Relaxed surfaces of BiFeO3 (R3c)

Miller indices refer to the conventional cell with roughly a = 5.6 Å, c = 13.9 Å. A slab's termination, or an adsorbate's site, needn't be the most stable one. Unless it was free, the lattice is the bulk crystal's, which may come from another functional.

A (11-20) slab with CO added as an adsorbate (6 Bi, 1 C, 6 Fe and 19 O atoms), relaxed in r2SCAN+U with the first 9 atoms held:
32
Lattice="5.6474 0 0 0.1208 7.9429 0 0 0 22.6247" pbc="T T F"
O 3.789 5.688 6.097
O 1.616 1.577 6.409
O 5.004 3.418 6.892
Bi 2.954 3.923 7.008
Fe 5.639 1.711 7.309
Fe 5.19 5.817 7.301
Bi 2.716 0.046 7.394
O 5.257 7.745 7.419
O 3.511 1.754 8.508
O 1.015 5.184 8.437
O 3.865 5.238 8.714
O 0.656 1.895 9.112
O 2.223 7.641 9.608
Bi 5.564 4.002 9.92
Fe 2.467 5.724 10.02
Fe 2.409 1.748 10.107
Bi 5.49 0.054 10.221
O 2.17 3.676 10.5
O 0.718 5.857 11.033
O 3.801 1.258 11.422
O 3.579 5.739 11.63
O 0.945 1.235 11.69
Bi 2.758 4.001 12.717
O 5.136 3.764 12.76
Fe 5.665 5.682 12.827
Fe 5.134 1.819 12.939
Bi 2.978 7.871 13.041
O 5.066 7.424 13.247
O 1.636 5.521 13.735
O 3.594 1.709 14.025
C 0.556 1.659 14.98
O 0.682 1.504 16.085

A (11-20) slab with CO added as an adsorbate (6 Bi, 1 C, 6 Fe and 19 O atoms), relaxed in r2SCAN+U with the first 9 atoms held:
32
Lattice="5.6474 0 0 0.1208 7.9429 0 0 0 22.6247" pbc="T T F"
O 3.789 5.688 6.097
O 1.616 1.577 6.409
O 5.004 3.418 6.892
Bi 2.954 3.923 7.008
Fe 5.639 1.711 7.309
Fe 5.19 5.817 7.301
Bi 2.716 0.046 7.394
O 5.257 7.745 7.419
O 3.511 1.754 8.508
O 1.021 5.179 8.436
O 3.869 5.244 8.719
O 0.655 1.897 9.113
O 2.22 7.641 9.602
Bi 5.573 4.004 9.929
Fe 2.473 5.724 10.023
Fe 2.418 1.749 10.107
Bi 5.498 0.052 10.216
O 2.162 3.672 10.52
O 0.717 5.862 11.033
O 3.814 1.263 11.417
O 3.566 5.741 11.633
O 0.956 1.223 11.691
O 5.149 3.778 12.749
Bi 2.77 4.005 12.732
Fe 5.687 5.691 12.834
Fe 5.154 1.834 12.92
Bi 2.991 7.878 13.05
O 5.064 7.411 13.26
O 1.654 5.529 13.746
O 3.628 1.722 14.021
C 0.601 1.759 14.967
O 0.708 1.715 16.084

A (11-20) slab with CO added as an adsorbate (6 Bi, 1 C, 6 Fe and 19 O atoms), relaxed in r2SCAN+U with the first 9 atoms held:
32
Lattice="5.6474 0 0 0.1208 7.9429 0 0 0 22.6247" pbc="T T F"
O 3.789 5.688 6.097
O 1.616 1.577 6.409
O 5.004 3.418 6.892
Bi 2.954 3.923 7.008
Fe 5.639 1.711 7.309
Fe 5.19 5.817 7.301
Bi 2.716 0.046 7.394
O 5.257 7.745 7.419
O 3.511 1.754 8.508
O 1.012 5.184 8.434
O 3.859 5.269 8.734
O 0.667 1.892 9.11
O 2.226 7.611 9.6
Bi 5.567 3.985 9.941
Fe 2.422 1.78 10.089
Fe 2.498 5.696 10.074
Bi 5.544 0.002 10.171
O 2.132 3.699 10.524
O 0.688 5.872 11.04
O 3.819 1.325 11.344
O 1.046 1.159 11.665
O 3.552 5.661 11.763
O 5.663 3.628 12.601
Fe 5.085 1.788 12.78
Bi 2.307 4.019 12.833
Fe 5.425 5.764 12.78
Bi 2.771 0.06 13.049
O 5.035 7.613 13.106
O 1.389 5.667 13.778
O 3.574 1.855 13.932
C 4.565 5.19 14.979
O 4.684 5.014 16.083

A (11-20) slab with H2O added as an adsorbate (6 Bi, 6 Fe, 2 H and 19 O atoms), relaxed in r2SCAN+U with the first 9 atoms held:
33
Lattice="5.6474 0 0 0.1208 7.9429 0 0 0 22.6247" pbc="T T F"
O 3.789 5.688 6.097
O 1.616 1.577 6.409
O 5.004 3.418 6.892
Bi 2.954 3.923 7.008
Fe 5.639 1.711 7.309
Fe 5.19 5.817 7.301
Bi 2.716 0.046 7.394
O 5.257 7.745 7.419
O 3.511 1.754 8.508
O 1.005 5.177 8.449
O 3.844 5.243 8.715
O 0.688 1.907 9.103
O 2.181 7.601 9.538
Bi 5.575 3.944 9.92
Fe 2.409 5.676 10
Bi 5.633 7.936 10.067
Fe 2.441 1.766 10.183
O 2.129 3.69 10.582
O 0.615 5.9 11.051
O 3.87 1.309 11.401
O 1.022 1.053 11.628
O 3.491 5.852 11.622
Fe 5.234 1.809 12.617
O 5.28 3.686 12.635
Fe 5.552 5.554 12.82
Bi 2.862 4.325 13.015
Bi 3.018 7.625 13.368
O 1.482 5.774 13.753
O 4.708 0.752 14.023
O 4.126 5.844 14.069
H 0.423 0.375 14.898
O 1.317 0.144 15.303
H 1.308 7.173 15.587

A (11-20) slab with H2O added as an adsorbate (6 Bi, 6 Fe, 2 H and 19 O atoms), relaxed in r2SCAN+U with the first 9 atoms held:
33
Lattice="5.6474 0 0 0.1208 7.9429 0 0 0 22.6247" pbc="T T F"
O 3.789 5.688 6.097
O 1.616 1.577 6.409
O 5.004 3.418 6.892
Bi 2.954 3.923 7.008
Fe 5.639 1.711 7.309
Fe 5.19 5.817 7.301
Bi 2.716 0.046 7.394
O 5.257 7.745 7.419
O 3.511 1.754 8.508
O 1.014 5.183 8.44
O 3.864 5.234 8.709
O 0.647 1.893 9.117
O 2.232 7.646 9.62
Bi 5.555 4.001 9.93
Fe 2.446 5.726 9.992
Fe 2.411 1.746 10.105
Bi 5.469 0.087 10.259
O 2.172 3.674 10.486
O 0.718 5.84 11.041
O 3.81 1.288 11.433
O 3.572 5.745 11.604
O 0.939 1.26 11.7
Bi 2.774 3.995 12.684
O 5.093 3.772 12.787
Fe 5.686 5.676 12.839
Bi 2.969 7.795 12.957
Fe 5.169 1.791 13.051
O 5.074 7.433 13.205
O 1.671 5.54 13.727
O 3.541 1.665 14.068
O 1.028 1.874 14.549
H 2.06 1.869 14.482
H 0.763 1.692 15.455

A (11-20) slab with H2O added as an adsorbate (6 Bi, 6 Fe, 2 H and 19 O atoms), relaxed in r2SCAN+U with the first 9 atoms held:
33
Lattice="5.6474 0 0 0.1208 7.9429 0 0 0 22.6247" pbc="T T F"
O 3.789 5.688 6.097
O 1.616 1.577 6.409
O 5.004 3.418 6.892
Bi 2.954 3.923 7.008
Fe 5.639 1.711 7.309
Fe 5.19 5.817 7.301
Bi 2.716 0.046 7.394
O 5.257 7.745 7.419
O 3.511 1.754 8.508
O 1.02 5.174 8.441
O 3.855 5.239 8.717
O 0.658 1.893 9.118
O 2.237 7.634 9.58
Bi 5.559 4.004 9.928
Fe 2.471 5.738 10.039
Bi 5.432 0.064 10.148
Fe 2.43 1.717 10.129
O 2.128 3.648 10.586
O 0.697 5.89 11.029
O 3.848 1.228 11.423
O 3.626 5.692 11.612
O 0.928 1.118 11.673
O 5.214 3.731 12.717
Bi 2.732 4.068 12.757
Fe 5.594 5.605 12.787
Fe 5.157 1.864 12.972
Bi 2.544 0.115 13.151
O 1.569 5.592 13.698
O 4.732 7.013 13.753
O 3.587 1.748 13.996
O 0.775 1.133 14.332
H 5.281 7.489 14.397
H 1.019 1.649 15.106

A (11-20) slab (6 Bi, 6 Fe and 18 O atoms), relaxed in r2SCAN+U with the first 9 atoms held:
30
Lattice="5.6474 0 0 0.1208 7.9429 0 0 0 22.6247" pbc="T T F"
O 3.789 5.688 6.097
O 1.616 1.577 6.409
O 5.004 3.418 6.892
Bi 2.954 3.923 7.008
Fe 5.639 1.711 7.309
Fe 5.19 5.817 7.301
Bi 2.716 0.046 7.394
O 5.257 7.745 7.419
O 3.511 1.754 8.508
O 1.023 5.178 8.428
O 3.869 5.247 8.716
O 0.659 1.895 9.113
O 2.214 7.641 9.602
Bi 5.572 4.001 9.921
Fe 2.479 5.718 10.027
Fe 2.416 1.752 10.106
Bi 5.514 0.029 10.211
O 2.156 3.671 10.528
O 0.715 5.867 11.015
O 3.803 1.277 11.418
O 3.57 5.724 11.623
O 0.963 1.211 11.702
O 5.185 3.776 12.717
Bi 2.775 4.015 12.738
Fe 5.125 1.844 12.831
Fe 5.694 5.686 12.822
Bi 3.011 7.9 13.121
O 5.064 7.399 13.229
O 1.673 5.552 13.718
O 3.727 1.716 14.04
